Relaxed surfaces of BaBiSn2 (R-3m)

Miller indices refer to the conventional cell with roughly a = 7.3 Å, c = 25.4 Å. A slab's termination, or an adsorbate's site, needn't be the most stable one. Unless it was free, the lattice is the bulk crystal's, which may come from another functional.

A (0001) slab (6 Ba, 6 Bi and 12 Sn atoms), relaxed in r2SCAN+rVV10 with the first 8 atoms held:
24
Lattice="7.3225 0 0 -3.6612 6.3415 0 0 0 29.766" pbc="T T F"
Ba 0 0 13.298
Sn 3.661 0.378 13.491
Sn 2.158 2.982 13.491
Sn 5.164 2.982 13.491
Bi 1.831 1.057 16.275
Bi 5.492 1.057 16.275
Ba 0 4.228 16.275
Bi 3.661 4.228 16.275
Bi -1.728 3.23 7.965
Bi 1.728 3.23 7.965
Bi 0 6.223 7.965
Ba 0 0 8.069
Sn 2.16 1.247 10.603
Sn 5.162 1.247 10.603
Sn 3.661 3.847 10.603
Ba 0 4.228 10.997
Sn 0 1.765 19.069
Sn -2.132 5.459 19.069
Sn 2.132 5.459 19.069
Ba 3.661 2.114 19.207
Ba 0 4.228 21.611
Sn 1.484 0.857 21.753
Sn 5.839 0.857 21.753
Sn 3.661 4.628 21.753

A (0001) slab (6 Ba, 6 Bi and 12 Sn atoms), relaxed in r2SCAN+rVV10:
24
Lattice="7.3225 0 0 -3.6612 6.3415 0 0 0 30.1297" pbc="T T F"
Ba 0 0 7.948
Sn 3.661 0.387 8.182
Sn 2.166 2.977 8.182
Sn 5.156 2.977 8.182
Bi 1.83 1.057 10.785
Bi 5.492 1.057 10.785
Bi 3.661 4.228 10.785
Ba 0 4.228 10.991
Sn 0 1.746 13.734
Sn -2.149 5.468 13.734
Sn 2.149 5.468 13.734
Ba 3.661 2.114 13.753
Sn 1.512 0.873 16.396
Sn 5.81 0.873 16.396
Ba 0 4.228 16.377
Sn 3.661 4.595 16.396
Ba 3.661 2.114 19.139
Bi 0 2.113 19.345
Bi -1.831 5.285 19.345
Bi 1.831 5.285 19.345
Sn -1.495 3.364 21.948
Sn 1.495 3.364 21.948
Sn 0 5.954 21.948
Ba 0 0 22.182

A (10-14) slab (9 Ba, 9 Bi and 18 Sn atoms), relaxed in r2SCAN+rVV10:
36
Lattice="7.3225 0 0 0 11.9009 0 0 0 29.188" pbc="T T F"
Bi 5.593 9.625 8.149
Sn 1.286 6.31 8.499
Sn 5.677 6.41 8.459
Ba 3.709 3.501 9.558
Sn 0.057 3.757 9.772
Bi 3.959 11.602 9.873
Sn 7.23 8.247 10.288
Ba 0.185 11.868 10.299
Ba 3.513 8.226 10.819
Sn 5.827 5.642 11.564
Sn 1.493 5.434 11.788
Bi 1.859 2.31 12.428
Bi 5.534 2.271 12.409
Sn 5.094 10.932 12.79
Sn 2.118 10.785 13.097
Ba 7.25 8.093 13.913
Sn 3.658 8.214 14.409
Bi 0.023 4.505 14.594
Ba 3.731 4.505 14.594
Sn 3.658 0.797 14.779
Ba 7.25 0.918 15.275
Sn 2.118 10.127 16.091
Sn 5.094 9.98 16.398
Bi 1.859 6.701 16.76
Bi 5.534 6.74 16.778
Sn 1.493 3.577 17.4
Sn 5.827 3.369 17.624
Ba 3.513 0.785 18.369
Sn 7.23 0.764 18.9
Ba 0.185 9.044 18.889
Bi 3.959 9.31 19.315
Sn 0.057 5.254 19.416
Ba 3.709 5.51 19.63
Sn 5.677 2.601 20.729
Sn 1.286 2.701 20.689
Bi 5.593 11.287 21.039

A (10-11) slab (12 Ba, 12 Bi and 24 Sn atoms), relaxed in r2SCAN+rVV10:
48
Lattice="7.3225 0 0 0 17.2753 0 0 0 28.0973" pbc="T T F"
Bi 3.661 17.15 8.2
Ba 0 17.093 8.257
Ba 3.661 3.364 9.312
Ba 0 11.839 9.426
Sn 3.661 11.931 9.541
Sn 0 3.16 9.643
Sn 1.512 6.287 9.679
Sn 5.811 6.287 9.679
Sn 2.187 14.782 9.76
Sn 5.135 14.782 9.76
Bi 2.009 9.174 10.765
Bi 5.313 9.174 10.765
Bi 1.83 0.756 11.072
Bi 5.492 0.756 11.072
Sn 1.521 4.063 12.06
Sn 5.802 4.063 12.06
Sn 0 6.887 12.217
Sn 2.189 12.459 12.179
Sn 5.134 12.459 12.179
Sn 3.661 15.383 12.343
Ba 0 15.332 12.698
Ba 3.661 6.803 12.845
Bi 0 1.496 13.92
Ba 0 10.069 14.001
Ba 3.661 1.672 14.096
Bi 3.661 10.246 14.177
Ba 0 4.939 15.252
Ba 3.661 13.685 15.399
Sn 0 13.633 15.754
Sn 3.661 4.855 15.88
Sn 1.472 16.557 15.919
Sn 5.85 16.557 15.919
Sn 2.14 7.678 16.037
Sn 5.182 7.678 16.037
Bi 1.831 10.985 17.025
Bi 5.491 10.985 17.025
Bi 1.652 2.567 17.333
Bi 5.671 2.567 17.333
Sn 1.474 14.235 18.337
Sn 5.849 14.235 18.337
Sn 2.15 5.455 18.418
Sn 5.173 5.455 18.418
Sn 3.661 8.582 18.454
Sn 0 17.085 18.556
Ba 3.661 17.178 18.671
Ba 0 8.378 18.786
Ba 3.661 11.923 19.841
Bi 0 11.867 19.898

A (01-15) slab (9 Ba, 9 Bi and 18 Sn atoms), relaxed in r2SCAN+rVV10:
36
Lattice="7.3225 0 0 3.6612 13.4851 0 0 0 27.6153" pbc="T T F"
Bi 2.095 2.53 8.201
Sn 8.795 10.967 8.476
Sn 5.798 11.049 8.613
Bi 3.568 0.143 9.622
Sn 3.683 4.776 9.558
Ba 7.291 5.178 9.603
Sn 7.314 8.854 9.92
Ba 7.251 0.144 10.058
Ba 3.652 8.351 10.108
Sn 2.116 2.674 11.278
Sn 5.123 2.87 11.381
Bi 9.028 10.888 11.615
Bi 5.37 10.942 11.936
Sn 2.213 5.728 12.236
Sn 5.215 5.923 12.407
Ba 3.715 0.151 13.464
Sn 3.717 13.235 13.608
Bi 3.771 8.513 13.808
Ba 7.426 8.514 13.808
Sn 3.717 3.793 14.007
Ba 7.377 3.394 14.15
Sn 5.211 11.107 15.206
Sn 9.532 11.3 15.375
Bi 5.369 6.085 15.676
Bi 1.701 6.14 16.003
Sn 1.459 0.674 16.232
Sn 5.776 0.873 16.338
Ba 3.653 8.676 17.505
Ba 3.586 3.402 17.559
Sn 7.314 8.176 17.696
Bi 7.227 3.403 17.996
Ba 7.288 11.85 18.011
Sn 3.677 12.257 18.055
Sn 5.799 5.98 19.008
Sn 8.795 6.066 19.142
Bi 5.75 1.017 19.415

A (10-17) slab (12 Ba, 12 Bi and 24 Sn atoms), relaxed in r2SCAN+rVV10:
48
Lattice="7.3225 0 0 -3.6612 17.0025 0 0 0 28.2946" pbc="T T F"
Ba 0.11 9.481 8.116
Bi 1.976 3.628 8.165
Sn 3.757 9.79 8.335
Sn 1.928 0.692 9.269
Bi 0.292 5.99 9.35
Sn 2.24 12.095 9.372
Sn 4.849 0.453 9.472
Sn -2.095 12.067 9.629
Ba 3.857 6.336 9.707
Sn 3.517 2.882 10.653
Ba 3.58 15.134 10.906
Bi 2.053 9.299 10.956
Ba -0.226 2.988 11.055
Bi -1.647 9.112 11.056
Sn -0.065 15.327 11.32
Sn 1.45 6.1 12.327
Sn 2.102 0.709 12.44
Bi 3.722 11.965 12.449
Sn 5.758 6.03 12.649
Ba 0.053 11.866 12.668
Sn 5.097 0.61 12.758
Sn 0.047 8.305 13.864
Ba 3.618 8.702 14.078
Bi 1.624 14.849 14.091
Ba 3.618 3.674 14.217
Bi -2.038 14.53 14.204
Sn 0.047 4.071 14.431
Sn -2.226 11.766 15.536
Ba 0.053 0.51 15.626
Sn 5.758 6.346 15.645
Bi 3.722 0.411 15.846
Sn 2.102 11.667 15.855
Sn 1.45 6.276 15.968
Sn 3.596 14.051 16.974
Bi 5.676 3.264 17.238
Ba -0.226 9.388 17.239
Bi 2.053 3.077 17.339
Ba -0.081 14.245 17.389
Sn 3.517 9.494 17.642
Ba 3.857 6.04 18.587
Sn 5.227 0.309 18.665
Sn -2.473 11.923 18.823
Sn 2.24 0.281 18.923
Bi 0.292 6.386 18.944
Sn 1.928 11.684 19.025
Sn 3.757 2.586 19.959
Bi 1.976 8.748 20.129
Ba 0.11 2.895 20.179

A (20-25) slab (12 Ba, 12 Bi and 24 Sn atoms), relaxed in r2SCAN+rVV10 with the first 14 atoms held:
48
Lattice="7.3225 0 0 -3.6612 19.8058 0 0 0 26.8101" pbc="T T F"
Sn 3.661 11.895 11.346
Sn 3.661 16.121 12.783
Ba 0 16.16 13.206
Sn 1.503 6.521 13.263
Sn 5.82 6.521 13.263
Ba 0 0 13.405
Bi 3.661 0 13.405
Bi -1.831 9.903 13.405
Bi 1.831 9.903 13.405
Sn -2.158 13.284 13.547
Sn 2.158 13.284 13.547
Ba 3.661 3.646 13.604
Sn 0 3.684 14.027
Sn 0 7.91 15.465
Sn 4.835 3.135 7.864
Sn 1.909 3.346 7.86
Bi 1.859 6.468 8.234
Bi 3.729 16.454 8.302
Ba 7.24 0.353 8.387
Ba 0.034 16.519 8.382
Sn 3.606 0.391 8.607
Sn 3.51 4.648 10.059
Bi 0.217 8.013 10.374
Sn -2.173 14.747 10.517
Sn 2.2 14.666 10.543
Ba -0.21 4.548 10.554
Sn 2.083 1.873 10.765
Bi -1.892 18.144 10.784
Bi 1.737 18.292 10.833
Ba 3.753 8.127 10.864
Ba 0.029 11.695 10.949
Sn 5.042 1.637 10.961
Ba 3.652 8.048 15.844
Ba 0.069 11.718 15.915
Sn 1.368 18.372 15.891
Sn -1.588 18.007 16.103
Bi 5.361 1.721 16.241
Bi 1.681 1.882 16.221
Sn 5.839 5.145 16.19
Bi 3.822 11.916 16.234
Ba 3.39 15.414 16.21
Sn 1.461 5.008 16.31
Sn -0.19 15.225 16.7
Sn -0.122 19.664 18.21
Bi -1.881 13.46 18.468
Ba 3.55 19.537 18.517
Sn 1.137 16.825 18.83
Sn -1.771 16.547 18.945

A (01-12) slab (12 Ba, 12 Bi and 24 Sn atoms), relaxed in r2SCAN+rVV10:
48
Lattice="9.3816 0 0 0 14.645 0 0 0 27.1222" pbc="T T F"
Bi 1.617 5.192 8.194
Bi 1.617 12.515 8.194
Ba 4.512 0.044 8.473
Sn 4.306 3.639 8.515
Ba 4.512 7.367 8.473
Sn 4.306 10.962 8.515
Sn 6.333 5.11 10.437
Sn 6.333 12.432 10.437
Sn 6.577 2.159 10.52
Bi 0.061 3.746 10.499
Sn 6.577 9.482 10.52
Bi 0.061 11.068 10.499
Ba 0.152 0.028 10.855
Sn 3.225 2.224 10.926
Sn 2.998 5.191 10.895
Ba 0.152 7.35 10.855
Sn 3.225 9.547 10.926
Sn 2.998 12.513 10.895
Sn 5.216 3.661 12.861
Sn 5.216 10.983 12.861
Ba 4.821 7.275 13.203
Ba 4.821 14.598 13.203
Bi 7.855 2.01 13.392
Bi 7.855 9.333 13.392
Bi 8.051 5.672 13.73
Bi 8.051 12.994 13.73
Ba 1.703 3.614 13.919
Ba 1.703 10.937 13.919
Sn 1.308 0 14.261
Sn 1.308 7.322 14.261
Sn 3.526 1.529 16.227
Sn 3.299 5.885 16.196
Sn 3.526 8.852 16.227
Sn 3.299 13.208 16.196
Ba 6.372 3.689 16.267
Ba 6.372 11.012 16.267
Bi 6.463 0.084 16.623
Sn 9.328 5.821 16.603
Bi 6.463 7.407 16.623
Sn 9.328 13.143 16.603
Sn 0.191 1.449 16.685
Sn 0.191 8.771 16.685
Ba 2.012 3.706 18.649
Sn 2.217 7.301 18.607
Ba 2.012 11.028 18.649
Sn 2.217 14.623 18.607
Bi 4.907 1.531 18.928
Bi 4.907 8.854 18.928

A (02-21) slab (12 Ba, 12 Bi and 24 Sn atoms), relaxed in r2SCAN+rVV10:
48
Lattice="7.3225 0 0 -3.6612 16.8828 0 0 0 27.0129" pbc="T T F"
Sn 2.213 3.013 7.938
Sn 5.11 3.012 7.936
Ba 3.664 11.523 8.033
Sn 0.003 11.189 8.276
Bi 3.662 0.426 8.779
Bi 1.957 8.559 8.796
Bi 5.371 8.56 8.8
Ba 0.001 0.195 8.869
Sn 3.662 5.331 9.086
Ba 0.001 5.486 9.42
Sn -1.477 13.876 9.586
Sn 1.479 13.876 9.582
Sn -1.514 10.904 10.914
Sn 1.515 10.903 10.913
Ba 3.661 2.681 11.478
Sn 0 2.579 11.589
Bi -1.863 16.418 11.906
Bi 1.864 16.419 11.904
Ba 3.66 8.007 11.981
Bi -0.001 7.942 12.134
Sn -0.001 13.793 12.196
Ba 3.661 13.275 12.642
Sn 1.499 5.138 12.801
Sn 5.823 5.14 12.8
Sn 1.5 2.111 14.213
Sn 5.823 2.113 14.212
Ba 0 10.858 14.371
Sn 3.662 10.34 14.817
Bi 3.662 16.191 14.879
Ba 0.001 16.126 15.032
Bi 1.797 7.714 15.109
Bi 5.525 7.715 15.106
Sn 0 4.672 15.424
Ba 3.662 4.57 15.535
Sn -2.147 13.229 16.099
Sn 2.146 13.23 16.1
Sn -2.185 10.257 17.427
Sn 2.182 10.257 17.431
Ba -0.001 1.764 17.593
Sn 3.661 1.92 17.927
Ba -0.001 7.056 18.144
Bi 3.66 6.824 18.234
Bi -1.71 15.573 18.213
Bi 1.704 15.574 18.217
Sn 3.658 12.945 18.737
Ba -0.003 12.61 18.98
Sn 2.213 4.239 19.076
Sn 5.11 4.238 19.074

A (01-18) slab (12 Ba, 12 Bi and 24 Sn atoms), relaxed in r2SCAN+rVV10 with the first 18 atoms held:
48
Lattice="7.3225 0 0 0 18.8708 0 0 0 26.271" pbc="T T F"
Sn 0 17.873 11.501
Ba 3.661 18.298 11.506
Sn 2.158 5.153 11.587
Sn 5.164 5.153 11.587
Bi 1.831 10.347 12.122
Bi 5.492 10.347 12.122
Ba 0 2.396 12.737
Sn 3.661 2.82 12.742
Sn 1.503 15.54 12.656
Sn 5.82 15.54 12.656
Ba 0 7.505 13.529
Bi 3.661 7.505 13.529
Sn 3.661 12.19 14.315
Ba 0 12.615 14.321
Sn 1.503 18.341 14.401
Sn 5.82 18.341 14.401
Bi 1.831 4.664 14.936
Bi 5.492 4.664 14.936
Bi 3.661 0.038 8.065
Ba 0 0.096 8.196
Sn 3.661 4.732 8.807
Ba 0 5.174 8.86
Sn 1.48 10.96 8.887
Sn 5.843 10.96 8.887
Bi 1.677 16.057 9.421
Bi 5.646 16.057 9.421
Sn 2.179 2.344 9.756
Sn 5.143 2.344 9.756
Sn 0 8.615 9.938
Ba 3.661 8.203 10.01
Bi 0 13.222 10.549
Ba 3.661 13.273 10.889
Sn 2.131 9.804 15.468
Sn 5.191 9.804 15.468
Ba 3.661 15.531 15.546
Sn 0 15.899 15.709
Ba 3.661 1.753 16.149
Bi 0 1.94 16.429
Ba 3.661 6.818 17.074
Sn 0 6.413 17.162
Sn 2.178 12.532 17.156
Sn 5.145 12.532 17.156
Bi 1.545 17.858 17.522
Bi 5.778 17.858 17.522
Sn 1.492 4.082 18.19
Sn 5.83 4.082 18.19
Ba 0 9.826 18.215
Sn 3.661 10.193 18.226

A (11-20) slab (9 Ba, 9 Bi and 18 Sn atoms), relaxed in r2SCAN+rVV10:
36
Lattice="9.3816 0 0 3.6662 11.3222 0 0 0 26.7837" pbc="T T F"
Bi 7.97 3.139 8.142
Sn 9.54 5.796 8.072
Sn 3.454 5.385 8.239
Sn 1.307 3.474 9.629
Bi 6.565 5.568 9.598
Sn 11.828 7.803 9.556
Ba 9.277 0.034 9.9
Ba 4.801 2.502 9.856
Ba 8.238 8.708 9.858
Sn 9.754 5.863 11.128
Sn 3.592 5.568 11.225
Bi 5.011 8.385 11.353
Bi 7.929 2.752 11.69
Sn 2.997 0.104 11.873
Sn 9.891 11.126 11.864
Bi 9.271 0.129 13.392
Sn 5.055 2.145 13.392
Ba 1.728 3.331 13.392
Ba 6.602 5.692 13.392
Ba 11.406 8.105 13.392
Sn 7.852 9.147 13.392
Sn 2.997 0.104 14.911
Sn 9.891 11.126 14.92
Bi 7.929 2.752 15.094
Bi 5.011 8.385 15.431
Sn 3.592 5.568 15.559
Sn 9.754 5.863 15.656
Ba 9.277 0.034 16.884
Ba 4.801 2.502 16.927
Ba 8.238 8.708 16.926
Sn 1.307 3.474 17.155
Bi 6.565 5.568 17.186
Sn 11.828 7.803 17.228
Sn 3.454 5.385 18.544
Bi 7.97 3.139 18.642
Sn 9.54 5.796 18.712
